Relaxed structures from a DFT study of Cu on Cd's site at the I2 stacking fault on (0001) in CdS (P63mc)

They can include metastable forms and reference structures, such as a clean host or a free molecule. Learned potentials proposed many of the starting structures, and made any amorphous part.

A guest at one site (Cd95CuS96, charge -1), relaxed in r2SCAN:
192
Lattice="12.4917 -7.2121 0 0 14.4242 0 -2.082 -1.202 27.0713" pbc="T T T"
S 6.247 -3.607 2.545
S 10.409 -3.606 2.545
S 0 0 2.539
S 4.164 -0.001 2.539
S 8.328 0 2.541
S 2.081 3.606 2.539
S 6.247 3.607 2.539
S 10.411 3.606 2.547
S -0.001 7.213 2.544
S 4.164 7.213 2.542
S 8.328 7.213 2.547
S 2.082 10.817 2.545
Cd 10.413 -6.01 3.393
Cd 4.164 -2.403 3.39
Cd 8.327 -2.402 3.393
Cd 2.082 1.202 3.386
Cd 6.245 1.202 3.386
Cd 10.408 1.201 3.394
Cd 0.001 4.808 3.389
Cd 4.164 4.807 3.386
Cd 8.327 4.808 3.39
Cd 2.083 8.412 3.393
Cd 6.244 8.413 3.394
Cd 0.001 12.023 3.393
S 10.416 -6.012 5.938
S 4.164 -2.401 5.934
S 8.326 -2.398 5.938
S 2.085 1.203 5.928
S 6.244 1.203 5.928
S 10.404 1.2 5.939
S 0.003 4.807 5.934
S 4.164 4.805 5.928
S 8.325 4.807 5.934
S 2.086 8.41 5.938
S 6.242 8.41 5.939
S 0.002 12.026 5.938
Cd 6.245 -3.607 6.783
Cd 10.409 -3.604 6.782
Cd 0.011 0.007 6.803
Cd 4.164 0.005 6.793
Cd 8.317 0.006 6.803
Cd 2.087 3.603 6.793
Cd 6.241 3.603 6.793
Cd 10.411 3.608 6.783
Cd -0.002 7.211 6.783
Cd 4.164 7.199 6.802
Cd 8.33 7.212 6.783
Cd 2.084 10.817 6.782
S 6.244 -3.613 9.324
S 10.405 -3.6 9.324
S 0.028 0.016 9.343
S 4.164 0.005 9.326
S 8.3 0.016 9.343
S 2.087 3.604 9.326
S 6.242 3.604 9.326
S 10.415 3.612 9.324
S -0.007 7.214 9.324
S 4.164 7.18 9.343
S 8.336 7.214 9.324
S 2.084 10.811 9.324
Cd 10.421 -6.009 10.169
Cd 4.164 -2.394 10.167
Cd 8.322 -2.395 10.169
Cd 10.399 1.203 10.168
Cd 0.009 4.803 10.167
Cd 8.32 4.803 10.167
Cd 2.087 8.404 10.168
Cd 6.241 8.404 10.168
Cd 0.007 12.029 10.169
Cd 2.11 1.218 10.26
Cd 6.218 1.218 10.26
Cd 4.164 4.776 10.259
S 10.436 -5.995 12.712
S 4.164 -2.402 12.707
S 8.302 -2.388 12.712
S 10.383 1.217 12.712
S 0.002 4.807 12.707
S 8.326 4.807 12.707
S 2.083 8.384 12.712
S 6.246 8.384 12.712
S 0.026 12.036 12.712
S 2.253 1.301 12.773
S 6.075 1.301 12.772
S 4.164 4.61 12.772
Cd 8.328 -4.808 13.524
Cd 10.409 -1.202 13.521
Cd 2.106 -1.105 13.51
Cd 6.222 -1.105 13.51
Cd 0.096 2.377 13.51
Cu 4.164 2.404 13.535
Cd 8.232 2.377 13.51
Cd 2.154 5.941 13.51
Cd 6.175 5.941 13.51
Cd 10.411 6.011 13.521
Cd 0 9.616 13.524
Cd 4.164 9.615 13.521
S 4.164 2.404 15.872
S 8.328 -4.808 16.081
S 2.09 -1.197 16.075
S 6.238 -1.197 16.075
S 10.406 -1.2 16.079
S 0.009 2.408 16.075
S 8.319 2.408 16.075
S 2.083 6 16.075
S 6.245 6 16.075
S 10.414 6.012 16.079
S 0 9.616 16.081
S 4.164 9.611 16.079
Cd 4.164 0.084 16.846
Cd 2.155 3.563 16.846
Cd 6.172 3.564 16.846
Cd 6.242 -3.595 16.895
Cd 10.421 -3.609 16.895
Cd 0.011 0.006 16.896
Cd 8.317 0.006 16.895
Cd 10.398 3.603 16.895
Cd 0.008 7.203 16.895
Cd 4.164 7.199 16.895
Cd 8.32 7.203 16.895
Cd 2.085 10.829 16.895
S 4.164 0.01 19.427
S 2.091 3.601 19.427
S 6.237 3.601 19.427
S 6.245 -3.605 19.458
S 10.411 -3.607 19.458
S -0.001 -0.001 19.459
S 8.328 -0.001 19.458
S 10.408 3.605 19.458
S 0.001 7.211 19.458
S 4.164 7.213 19.458
S 8.326 7.211 19.458
S 2.082 10.819 19.458
Cd 8.327 -4.808 20.281
Cd 2.093 -1.194 20.268
Cd 6.235 -1.194 20.268
Cd 10.41 -1.202 20.282
Cd 0.013 2.409 20.268
Cd 4.164 2.404 20.282
Cd 8.315 2.409 20.268
Cd 2.084 5.996 20.269
Cd 6.244 5.996 20.268
Cd 10.409 6.01 20.282
Cd 0 9.616 20.281
Cd 4.164 9.616 20.282
S 8.328 -4.808 22.841
S 2.084 -1.202 22.832
S 6.244 -1.201 22.832
S 10.409 -1.202 22.841
S 0.002 2.406 22.832
S 4.165 2.404 22.84
S 8.326 2.405 22.832
S 2.082 6.008 22.832
S 6.246 6.007 22.832
S 10.409 6.01 22.841
S 0 9.616 22.841
S 4.164 9.615 22.841
Cd 6.246 -3.603 23.669
Cd 10.412 -3.607 23.669
Cd 0.003 0.002 23.664
Cd 4.164 -0.001 23.67
Cd 8.325 0.002 23.666
Cd 2.082 3.606 23.67
Cd 6.247 3.606 23.672
Cd 10.407 3.604 23.669
Cd 0.002 7.211 23.669
Cd 4.164 7.209 23.666
Cd 8.325 7.211 23.669
Cd 2.082 10.82 23.669
S 6.246 -3.606 26.225
S 10.409 -3.606 26.225
S 0 0 26.22
S 4.164 0 26.224
S 8.328 0.001 26.223
S 2.082 3.607 26.224
S 6.248 3.607 26.227
S 10.409 3.605 26.225
S 0 7.212 26.225
S 4.165 7.212 26.223
S 8.326 7.212 26.225
S 2.082 10.817 26.225
Cd 4.164 -4.809 27.065
Cd 8.327 -4.808 27.066
Cd -2.082 -1.202 27.06
Cd 2.081 -1.202 27.062
Cd 6.247 -1.202 27.064
Cd 0 2.403 27.062
Cd 4.164 2.404 27.061
Cd 8.328 2.403 27.068
Cd -2.083 6.011 27.065
Cd 2.083 6.011 27.064
Cd 6.245 6.011 27.068
Cd 0 9.616 27.066

A guest at one site (Cd95CuS96, charge -1), relaxed in r2SCAN:
192
Lattice="12.4917 -7.2121 0 0 14.4242 0 -2.082 -1.202 27.0713" pbc="T T T"
Cd 6.245 -3.606 0.011
Cd 10.411 -3.608 0.011
Cd 8.327 0 0.01
Cd 6.244 3.605 0.012
Cd 10.412 3.606 0.011
Cd 0 7.21 0.011
Cd 4.164 7.21 0.01
Cd 8.329 7.213 0.011
Cd 2.082 10.819 0.011
S -0.001 -0.001 2.536
S 4.165 -0.001 2.536
S 2.082 3.607 2.536
S 6.242 -3.605 2.556
S 10.413 -3.608 2.556
S 8.325 0.003 2.556
S 6.243 3.604 2.557
S 10.415 3.607 2.556
S 0 7.207 2.556
S 4.165 7.207 2.556
S 8.332 7.215 2.556
S 2.082 10.821 2.556
Cd 10.421 -6.014 3.413
Cd 4.162 -2.394 3.413
Cd 8.329 -2.405 3.4
Cd 2.082 1.202 3.388
Cd 6.236 1.198 3.413
Cd 10.41 1.202 3.404
Cd 0.008 4.801 3.413
Cd 4.156 4.801 3.413
Cd 8.328 4.807 3.4
Cd 2.082 8.415 3.4
Cd 6.246 8.414 3.404
Cd 0.003 12.031 3.413
S 8.331 -2.405 5.942
S 2.083 1.202 5.91
S 10.41 1.202 5.947
S 8.326 4.807 5.942
S 2.083 8.418 5.942
S 6.247 8.414 5.947
S 10.431 -6.02 5.951
S 4.163 -2.381 5.951
S 6.226 1.192 5.952
S 0.02 4.796 5.951
S 4.145 4.796 5.952
S 0.002 12.044 5.951
Cd 6.239 -3.598 6.787
Cd 10.419 -3.61 6.786
Cd 8.318 0.003 6.787
Cd 6.239 3.602 6.786
Cd 10.418 3.614 6.787
Cd 0.003 7.202 6.787
Cd 4.162 7.202 6.787
Cd 8.339 7.215 6.787
Cd 2.083 10.828 6.786
Cd 0.035 0.02 6.874
Cd 4.13 0.02 6.873
Cd 2.083 3.566 6.873
S 6.221 -3.589 9.33
S 10.413 -3.607 9.325
S 8.302 0.014 9.33
S 6.245 3.606 9.326
S 10.437 3.623 9.33
S 0.003 7.182 9.33
S 4.164 7.182 9.33
S 8.356 7.227 9.33
S 2.083 10.821 9.326
S 0.177 0.102 9.387
S 3.99 0.102 9.386
S 2.084 3.404 9.386
Cd 10.508 -6.038 10.121
Cd 8.329 -2.404 10.137
Cd 4.141 -2.305 10.121
Cd 6.15 1.174 10.121
Cd 10.411 1.202 10.135
Cd 0.075 4.738 10.121
Cd 4.092 4.739 10.121
Cd 8.329 4.809 10.137
Cd 2.083 8.415 10.137
Cd 6.247 8.415 10.135
Cd 0.025 12.12 10.121
Cu 2.084 1.203 10.168
S 2.083 1.202 12.493
S 10.42 -6.007 12.687
S 4.157 -2.397 12.687
S 8.325 -2.402 12.695
S 6.237 1.205 12.687
S 10.411 1.202 12.693
S 0.003 4.799 12.687
S 4.163 4.799 12.687
S 8.332 4.81 12.695
S 2.083 8.41 12.695
S 6.247 8.414 12.693
S 0.008 12.027 12.687
Cd 8.341 -4.812 13.507
Cd 6.236 -1.195 13.509
Cd 10.42 -1.21 13.506
Cd 2.083 -1.12 13.46
Cd 0.071 2.363 13.46
Cd 4.094 2.363 13.46
Cd 8.317 2.4 13.506
Cd 2.083 5.997 13.51
Cd 6.237 6.002 13.506
Cd 10.422 6.017 13.51
Cd 0.003 9.629 13.507
Cd 4.162 9.629 13.506
S 2.082 -1.194 16.042
S 0.008 2.399 16.042
S 4.157 2.399 16.041
S 8.329 -4.809 16.071
S 6.245 -1.201 16.073
S 10.411 -1.203 16.07
S 8.327 2.403 16.07
S 2.082 6.008 16.074
S 6.245 6.009 16.07
S 10.411 6.011 16.074
S 0 9.617 16.071
S 4.164 9.617 16.07
Cd 6.247 -3.605 16.898
Cd 10.424 -3.614 16.884
Cd 0.008 0.004 16.891
Cd 4.156 0.004 16.891
Cd 8.328 -0.002 16.899
Cd 2.082 3.597 16.891
Cd 6.232 3.598 16.883
Cd 10.408 3.606 16.899
Cd 0.001 7.212 16.898
Cd 4.163 7.213 16.899
Cd 8.328 7.21 16.899
Cd 2.082 10.834 16.884
S 10.412 -3.607 19.448
S 6.244 3.604 19.447
S 2.082 10.82 19.448
S 6.246 -3.606 19.458
S 0.001 0 19.452
S 4.164 0 19.452
S 8.329 -0.001 19.458
S 2.083 3.605 19.452
S 10.409 3.605 19.458
S 0 7.212 19.458
S 4.164 7.213 19.458
S 8.326 7.211 19.458
Cd 8.331 -4.807 20.285
Cd 2.083 -1.202 20.285
Cd 6.245 -1.202 20.287
Cd 10.411 -1.205 20.287
Cd 0.001 2.404 20.285
Cd 4.164 2.404 20.286
Cd 8.324 2.404 20.287
Cd 2.082 6.008 20.287
Cd 6.245 6.006 20.287
Cd 10.411 6.01 20.284
Cd 0.003 9.617 20.285
Cd 4.162 9.618 20.287
S 8.327 -4.807 22.84
S 2.083 -1.203 22.84
S 6.247 -1.203 22.843
S 10.41 -1.202 22.842
S 0 2.405 22.84
S 4.165 2.404 22.841
S 8.325 2.403 22.842
S 2.082 6.011 22.843
S 6.244 6.008 22.842
S 10.409 6.009 22.84
S 0.001 9.615 22.84
S 4.165 9.615 22.842
Cd 6.246 -3.607 23.685
Cd 10.409 -3.606 23.68
Cd 0 0 23.675
Cd 4.165 0 23.679
Cd 8.328 0 23.684
Cd 2.083 3.606 23.679
Cd 6.245 3.605 23.687
Cd 10.41 3.604 23.678
Cd 0 7.212 23.685
Cd 4.164 7.212 23.684
Cd 8.326 7.212 23.678
Cd 2.082 10.817 23.68
S 6.246 -3.607 26.235
S 10.407 -3.605 26.229
S 0 0 26.223
S 4.167 0.001 26.228
S 8.328 -0.001 26.234
S 2.085 3.607 26.228
S 6.246 3.605 26.237
S 10.41 3.602 26.227
S 0 7.212 26.235
S 4.164 7.212 26.234
S 8.325 7.213 26.227
S 2.082 10.815 26.229
Cd 2.083 -1.203 27.067
Cd 0 2.405 27.067
Cd 10.408 6.009 27.066

A guest at one site (Cd95CuS96, charge -1), relaxed in r2SCAN:
192
Lattice="12.4917 -7.2121 0 0 14.4242 0 -2.082 -1.202 27.0713" pbc="T T T"
S 6.245 -3.605 2.536
S 10.41 -3.606 2.534
S 0 0 2.538
S 4.165 0 2.538
S 8.327 0.001 2.538
S 2.083 3.607 2.538
S 6.246 3.606 2.535
S 10.411 3.606 2.536
S 0 7.211 2.536
S 4.164 7.211 2.538
S 8.328 7.213 2.536
S 2.082 10.818 2.534
Cd 10.41 -6.009 3.376
Cd 4.163 -2.404 3.377
Cd 8.328 -2.405 3.376
Cd 2.083 1.202 3.376
Cd 6.246 1.204 3.378
Cd 10.411 1.202 3.376
Cd 0 4.807 3.377
Cd 4.165 4.807 3.378
Cd 8.328 4.808 3.374
Cd 2.082 8.414 3.375
Cd 6.246 8.415 3.376
Cd 0.001 12.02 3.376
S 10.41 -6.01 5.925
S 4.163 -2.403 5.926
S 8.327 -2.406 5.926
S 2.083 1.202 5.925
S 6.246 1.204 5.928
S 10.412 1.201 5.926
S 0 4.806 5.926
S 4.166 4.806 5.928
S 8.33 4.809 5.924
S 2.08 8.414 5.926
S 6.247 8.416 5.926
S 0.001 12.019 5.925
Cd 6.244 -3.604 6.777
Cd 10.41 -3.607 6.775
Cd 0 0 6.77
Cd 4.164 0 6.775
Cd 8.329 0 6.769
Cd 2.082 3.605 6.775
Cd 6.25 3.608 6.778
Cd 10.41 3.606 6.774
Cd 0.001 7.209 6.777
Cd 4.164 7.212 6.769
Cd 8.329 7.212 6.774
Cd 2.082 10.818 6.775
S 6.237 -3.601 9.322
S 10.409 -3.608 9.319
S 0.001 0 9.313
S 4.164 0.002 9.319
S 8.329 0 9.314
S 2.084 3.605 9.319
S 6.257 3.612 9.323
S 10.412 3.605 9.318
S 0.001 7.2 9.322
S 4.165 7.212 9.314
S 8.329 7.214 9.318
S 2.081 10.817 9.319
Cd 10.414 -6.013 10.176
Cd 4.154 -2.398 10.184
Cd 8.326 -2.405 10.165
Cd 2.079 1.2 10.176
Cd 6.248 1.204 10.164
Cd 10.412 1.2 10.164
Cd 0.001 4.795 10.185
Cd 4.167 4.808 10.164
Cd 8.34 4.814 10.185
Cd 2.081 8.411 10.165
Cd 6.246 8.416 10.164
Cd 0.001 12.024 10.176
S 10.415 -6.013 12.709
S 4.138 -2.389 12.725
S 8.321 -2.402 12.706
S 2.078 1.199 12.71
S 6.253 1.207 12.706
S 10.412 1.194 12.706
S 0.001 4.777 12.726
S 4.172 4.81 12.706
S 8.356 4.823 12.726
S 2.081 8.406 12.706
S 6.241 8.419 12.706
S 0 12.025 12.709
Cd 8.336 -4.813 13.551
Cd 2.055 -1.187 13.644
Cd 6.235 -1.201 13.556
Cd 10.415 -1.213 13.556
Cd 0.001 2.371 13.645
Cd 4.157 2.399 13.551
Cd 8.335 2.413 13.556
Cd 2.078 5.999 13.556
Cd 6.258 6.011 13.556
Cd 10.438 6.026 13.645
Cd 0.001 9.625 13.551
Cd 4.158 9.625 13.556
S 8.329 -4.809 16.091
S 6.219 -1.187 16.1
S 10.41 -1.234 16.099
S 4.165 2.404 16.091
S 8.356 2.419 16.099
S 2.082 5.978 16.1
S 6.274 6.026 16.099
S 0.001 9.615 16.091
S 4.137 9.631 16.099
S 1.912 -1.104 16.157
S 0.001 2.206 16.157
S 10.581 6.108 16.157
Cd 10.48 -3.679 16.898
Cd 6.244 -3.605 16.909
Cu 0.002 -0.001 16.913
Cd 4.067 -0.024 16.898
Cd 8.328 -0.001 16.913
Cd 2.013 3.533 16.898
Cd 6.25 3.607 16.909
Cd 10.438 3.702 16.898
Cd 0 7.208 16.909
Cd 4.164 7.212 16.912
Cd 8.426 7.187 16.898
Cd 2.055 10.914 16.898
S 0.001 0 19.257
S 6.249 -3.608 19.465
S 10.421 -3.611 19.462
S 4.155 -0.006 19.462
S 8.328 0 19.469
S 2.072 3.601 19.462
S 6.244 3.605 19.466
S 10.41 3.617 19.462
S 0.001 7.215 19.465
S 4.164 7.212 19.469
S 8.338 7.206 19.462
S 2.083 10.829 19.462
Cd 2.008 -1.159 20.232
Cd 0 2.318 20.232
Cd 10.485 6.053 20.232
Cd 8.339 -4.815 20.271
Cd 6.235 -1.199 20.28
Cd 10.413 -1.213 20.28
Cd 4.153 2.398 20.271
Cd 8.337 2.412 20.28
Cd 2.079 5.999 20.28
Cd 6.258 6.013 20.28
Cd 0 9.629 20.271
Cd 4.157 9.624 20.28
S 8.328 -4.808 22.836
S 2.073 -1.196 22.813
S 6.245 -1.201 22.842
S 10.41 -1.203 22.843
S 0.001 2.393 22.813
S 4.165 2.404 22.837
S 8.33 2.405 22.843
S 2.082 6.009 22.842
S 6.248 6.011 22.843
S 10.42 6.016 22.812
S 0 9.615 22.837
S 4.163 9.617 22.843
Cd 6.248 -3.607 23.664
Cd 10.42 -3.615 23.651
Cd 0 0 23.666
Cd 4.151 -0.004 23.652
Cd 8.328 0 23.665
Cd 2.073 3.597 23.651
Cd 6.245 3.605 23.664
Cd 10.413 3.619 23.651
Cd 0 7.214 23.664
Cd 4.164 7.212 23.665
Cd 8.341 7.208 23.651
Cd 2.079 10.832 23.651
S 6.247 -3.606 26.224
S 10.412 -3.607 26.215
S 0 0 26.225
S 4.162 -0.001 26.215
S 8.328 0 26.225
S 2.08 3.605 26.215
S 6.245 3.606 26.224
S 10.41 3.609 26.215
S 0 7.213 26.224
S 4.164 7.212 26.225
S 8.33 7.211 26.215
S 2.082 10.821 26.215
Cd 8.331 -4.809 27.049
Cd 4.161 2.403 27.05
Cd 0 9.62 27.049
Cd 4.161 -4.806 27.052
Cd 2.083 -1.202 27.054
Cd 6.243 -1.201 27.053
Cd 0 2.405 27.054
Cd 8.33 2.406 27.051
Cd -2.081 6.007 27.052
Cd 2.082 6.007 27.053
Cd 6.249 6.012 27.051
Cd 10.41 6.01 27.054

A guest at one site (Cd95CuS96, charge -1), relaxed in r2SCAN:
192
Lattice="12.4917 -7.2121 0 0 14.4242 0 -2.082 -1.202 27.0713" pbc="T T T"
S 6.245 -3.605 2.537
S 10.41 -3.605 2.531
S 0.01 0.006 2.511
S 4.156 0.005 2.511
S 8.327 0.001 2.537
S 2.083 3.596 2.511
S 6.247 3.607 2.531
S 10.412 3.607 2.537
S 0.001 7.211 2.537
S 4.165 7.211 2.537
S 8.33 7.213 2.537
S 2.083 10.818 2.531
Cd 10.422 -6.013 3.347
Cd 4.162 -2.392 3.347
Cd 6.235 1.199 3.347
Cd 0.01 4.8 3.347
Cd 4.156 4.8 3.347
Cd 0.004 12.032 3.347
Cd 8.33 -2.404 3.358
Cd 2.083 1.202 3.363
Cd 10.41 1.202 3.36
Cd 8.327 4.807 3.358
Cd 2.083 8.416 3.358
Cd 6.246 8.414 3.36
S 10.412 -6.01 5.911
S 4.165 -2.402 5.911
S 8.329 -2.403 5.918
S 2.083 1.203 5.922
S 6.245 1.201 5.911
S 10.41 1.202 5.919
S 0.002 4.808 5.911
S 4.163 4.808 5.911
S 8.327 4.807 5.918
S 2.083 8.415 5.918
S 6.246 8.414 5.919
S 0.001 12.022 5.911
Cd 6.245 -3.605 6.747
Cd 10.413 -3.607 6.744
Cd 0 0 6.748
Cd 4.166 0 6.749
Cd 8.326 0.001 6.749
Cd 2.083 3.608 6.749
Cd 6.243 3.604 6.745
Cd 10.412 3.607 6.746
Cd 0.001 7.21 6.747
Cd 4.164 7.209 6.749
Cd 8.33 7.213 6.746
Cd 2.083 10.821 6.744
S 6.248 -3.607 9.303
S 10.411 -3.604 9.3
S 0 0 9.302
S 4.166 -0.001 9.304
S 8.328 0.001 9.305
S 2.083 3.608 9.304
S 6.244 3.605 9.302
S 10.41 3.606 9.302
S 0 7.214 9.303
S 4.165 7.211 9.305
S 8.328 7.212 9.302
S 2.084 10.818 9.3
Cd 10.409 -6.009 10.137
Cd 4.166 -2.406 10.14
Cd 8.329 -2.404 10.143
Cd 2.084 1.203 10.136
Cd 6.246 1.202 10.146
Cd 10.41 1.203 10.143
Cd 0 4.81 10.14
Cd 4.165 4.808 10.146
Cd 8.326 4.807 10.137
Cd 2.083 8.415 10.143
Cd 6.247 8.414 10.143
Cd 0.001 12.019 10.137
S 10.408 -6.009 12.687
S 4.168 -2.406 12.69
S 8.328 -2.405 12.695
S 2.084 1.203 12.686
S 6.246 1.203 12.697
S 10.411 1.202 12.695
S 0 4.812 12.69
S 4.165 4.808 12.697
S 8.325 4.806 12.688
S 2.082 8.414 12.695
S 6.247 8.415 12.695
S 0.001 12.018 12.687
Cd 8.33 -4.809 13.546
Cd 2.084 -1.203 13.53
Cd 6.246 -1.202 13.545
Cd 10.409 -1.203 13.545
Cd 0.001 2.406 13.53
Cd 4.162 2.403 13.547
Cd 8.329 2.405 13.545
Cd 2.083 6.01 13.545
Cd 6.247 6.011 13.545
Cd 10.408 6.009 13.529
Cd 0 9.618 13.546
Cd 4.164 9.616 13.545
S 8.331 -4.81 16.092
S 2.083 -1.203 16.071
S 6.243 -1.2 16.091
S 10.41 -1.206 16.091
S 0 2.405 16.071
S 4.161 2.402 16.092
S 8.332 2.406 16.091
S 2.083 6.006 16.091
S 6.249 6.012 16.091
S 10.409 6.009 16.071
S 0 9.62 16.092
S 4.161 9.617 16.091
Cd 6.247 -3.607 16.94
Cd 0 0 16.927
Cd 8.328 0 16.943
Cd 6.245 3.605 16.94
Cd 0 7.213 16.94
Cd 4.164 7.212 16.943
Cd 10.418 -3.613 16.951
Cd 4.155 -0.004 16.951
Cd 2.074 3.6 16.951
Cd 10.412 3.616 16.951
Cd 8.338 7.208 16.951
Cd 2.081 10.828 16.951
S 0 0 19.449
S 6.249 -3.608 19.482
S 10.43 -3.618 19.489
S 4.144 -0.011 19.49
S 8.328 0 19.486
S 2.063 3.594 19.49
S 6.244 3.605 19.482
S 10.411 3.629 19.489
S 0 7.215 19.482
S 4.164 7.212 19.486
S 8.349 7.201 19.489
S 2.081 10.841 19.489
Cd 8.337 -4.813 20.323
Cd 6.236 -1.199 20.327
Cd 10.412 -1.213 20.327
Cd 4.156 2.399 20.323
Cd 8.336 2.411 20.327
Cd 2.08 5.999 20.327
Cd 6.257 6.014 20.327
Cd 0 9.626 20.324
Cd 4.156 9.623 20.327
Cd 2.048 -1.182 20.411
Cd 0 2.365 20.411
Cd 10.444 6.03 20.411
S 8.329 -4.809 22.863
S 6.219 -1.187 22.87
S 10.411 -1.234 22.87
S 1.908 -1.101 22.924
S 0.001 2.202 22.924
S 4.164 2.404 22.863
S 8.356 2.421 22.87
S 2.082 5.978 22.87
S 6.274 6.026 22.87
S 10.585 6.111 22.924
S 0 9.618 22.863
S 4.137 9.633 22.87
Cd 10.483 -3.679 23.662
Cd 6.245 -3.605 23.676
Cu 0.001 0 23.704
Cd 4.066 -0.026 23.662
Cd 8.328 0 23.678
Cd 2.01 3.533 23.662
Cd 6.248 3.607 23.676
Cd 10.437 3.705 23.663
Cd 0 7.211 23.676
Cd 4.164 7.212 23.678
Cd 8.428 7.186 23.663
Cd 2.056 10.917 23.663
S 0 0 26.035
S 6.249 -3.607 26.233
S 10.421 -3.611 26.228
S 4.155 -0.006 26.228
S 8.328 0 26.235
S 2.072 3.601 26.228
S 6.244 3.605 26.233
S 10.409 3.618 26.228
S 0 7.216 26.233
S 4.164 7.213 26.235
S 8.338 7.206 26.228
S 2.083 10.83 26.228
Cd 4.156 -4.8 27.046
Cd 8.34 -4.814 27.036
Cd -2.009 -1.16 27.004
Cd 2.01 -1.16 27.003
Cd 6.235 -1.198 27.046
Cd 0 2.321 27.003
Cd 4.153 2.398 27.036
Cd 8.337 2.412 27.046
Cd -2.079 5.999 27.046
Cd 2.08 5.999 27.046
Cd 6.257 6.014 27.046
Cd 0 9.63 27.036
